Relaxed structures: RbO8

One point defect at a time was put into RbO8: O vacancy; Rb vacancy. The perfect cell has 36 atoms. Its lattice was held, and the atoms relaxed.

RbO8 (P4/mmm), relaxed in r2SCAN+D3(BJ):
{"group": "P4/mmm", "cell": {"a": 5.064, "c": 5.408}, "sites": [["O", "8r", 0.2825, 0.2825, 0.3867], ["Rb", "1a", 0, 0, 0]]}

RbO8 (P4/mmm), relaxed in rVV10:
{"group": "P4/mmm", "cell": {"a": 5.138, "c": 5.351}, "sites": [["O", "8r", 0.2813, 0.2813, 0.3833], ["Rb", "1a", 0, 0, 0]]}

RbO8 (P4/mmm), relaxed in r2SCAN+D4:
{"group": "P4/mmm", "cell": {"a": 5.069, "c": 5.412}, "sites": [["O", "8r", 0.2826, 0.2826, 0.3868], ["Rb", "1a", 0, 0, 0]]}

A neutral O vacancy in RbO8 (P4/mmm), 36-atom cell, relaxed in r2SCAN+D3(BJ):
35
Lattice="-6.1709 0 -6.5161 7.9561 0 -4.1521 -0.8926 -7.1617 5.3341" pbc="T T T"
O -0.547 0 -8.978
O 1.226 -2.337 -8.655
O -0.705 0 -7.766
O 1.056 -2.273 -7.446
O 3.271 0 -7.106
Rb -5.54 0 -5.946
Rb 0.983 0 -5.445
Rb 4.438 -3.488 -4.745
O -3.528 -1.483 -4.352
O -4.966 -3.509 -4.202
O -2.846 -5.542 -3.811
O -0.99 -3.214 -3.462
O 0.333 -4.824 -3.321
O -0.942 0 -3.332
O 3.536 -5.679 -3.17
O 0.561 -1.567 -3.122
O -3.73 -1.22 -3.112
O 2.097 -3.653 -3.02
O -5.127 -3.43 -2.982
O 2.647 0 -2.855
O -3.008 -5.554 -2.595
O 4.218 -1.62 -2.629
O 6.074 -3.948 -2.28
O -1.195 -3.258 -2.254
O 0.164 -4.889 -2.112
O -1.133 0 -2.128
O 3.333 -5.942 -1.93
O 0.37 -1.6 -1.92
O 1.936 -3.732 -1.8
O 2.488 0 -1.644
O 4.055 -1.608 -1.413
O 5.869 -3.904 -1.072
Rb 3.545 -3.674 0.589
O -0.332 -5.595 2.212
O -0.522 -5.561 3.414

A neutral O vacancy in RbO8 (P4/mmm), 36-atom cell, relaxed in rVV10:
35
Lattice="-6.284 0 -6.4773 8.0504 0 -4.0787 -0.8832 -7.2669 5.278" pbc="T T T"
O -0.526 0 -8.894
O 1.245 -2.352 -8.614
O -0.677 0 -7.655
O 1.054 -2.291 -7.383
O 3.33 0 -6.97
Rb -5.542 0 -5.818
Rb 1.059 0 -5.4
Rb 4.519 -3.419 -4.715
O -5.013 -3.634 -4.19
O -3.529 -1.7 -4.239
O -2.924 -5.65 -3.779
O -1.013 -3.282 -3.504
O -1.053 0 -3.403
O 0.362 -4.915 -3.336
O 0.489 -1.604 -3.118
O 3.639 -5.567 -3.04
O 2.155 -3.633 -2.99
O -5.205 -3.544 -2.954
O -3.795 -1.412 -3.016
O 2.658 0 -2.81
O 4.244 -1.617 -2.58
O -3.081 -5.657 -2.539
O 6.155 -3.985 -2.305
O -1.243 -3.335 -2.281
O -1.31 0 -2.189
O 0.171 -4.976 -2.105
O 0.249 -1.641 -1.901
O 3.372 -5.854 -1.816
O 1.962 -3.723 -1.755
O 2.489 0 -1.577
O 4.086 -1.61 -1.34
O 5.924 -3.932 -1.081
Rb 3.636 -3.848 0.563
O -0.394 -5.663 2.16
O -0.634 -5.626 3.377

A neutral O vacancy in RbO8 (P4/mmm), 36-atom cell, relaxed in r2SCAN+D4:
35
Lattice="-6.1767 0 -6.5205 7.963 0 -4.1544 -0.8931 -7.1682 5.3375" pbc="T T T"
O -0.55 0 -8.982
O 1.225 -2.341 -8.66
O -0.71 0 -7.77
O 1.056 -2.276 -7.451
O 3.272 0 -7.113
Rb -5.547 0 -5.95
Rb 0.984 0 -5.449
Rb 4.441 -3.493 -4.747
O -3.535 -1.483 -4.358
O -4.972 -3.509 -4.206
O -2.849 -5.548 -3.814
O -0.989 -3.216 -3.461
O 0.331 -4.827 -3.322
O -0.938 0 -3.33
O 3.535 -5.685 -3.175
O 0.564 -1.567 -3.123
O -3.736 -1.22 -3.118
O 2.098 -3.659 -3.023
O -5.131 -3.429 -2.986
O 2.65 0 -2.856
O -3.013 -5.559 -2.598
O 4.221 -1.62 -2.631
O 6.081 -3.952 -2.278
O -1.194 -3.26 -2.253
O 0.163 -4.892 -2.114
O -1.128 0 -2.126
O 3.334 -5.949 -1.935
O 0.375 -1.6 -1.921
O 1.939 -3.739 -1.803
O 2.491 0 -1.646
O 4.056 -1.609 -1.415
O 5.876 -3.909 -1.07
Rb 3.548 -3.676 0.59
O -0.33 -5.601 2.215
O -0.519 -5.568 3.417

A neutral Rb vacancy in RbO8 (P4/mmm), 36-atom cell, relaxed in r2SCAN+D3(BJ):
{"group": "I4/mmm", "cell": {"a": 10.128, "c": 10.817}, "sites": [["O", "16m", 0.1392, 0.1392, 0.3014], ["O", "16m", 0.1421, 0.1421, 0.1891], ["O", "32o", 0.1431, 0.3554, 0.3067], ["Rb", "2b", 0, 0, 0.5], ["Rb", "4c", 0, 0.5, 0]]}

A neutral Rb vacancy in RbO8 (P4/mmm), 36-atom cell, relaxed in rVV10:
{"group": "I4/mmm", "cell": {"a": 10.277, "c": 10.703}, "sites": [["O", "16m", 0.1386, 0.1386, 0.3024], ["O", "16m", 0.1415, 0.1415, 0.1869], ["O", "32o", 0.142, 0.3561, 0.3083], ["Rb", "2b", 0, 0, 0.5], ["Rb", "4c", 0, 0.5, 0]]}
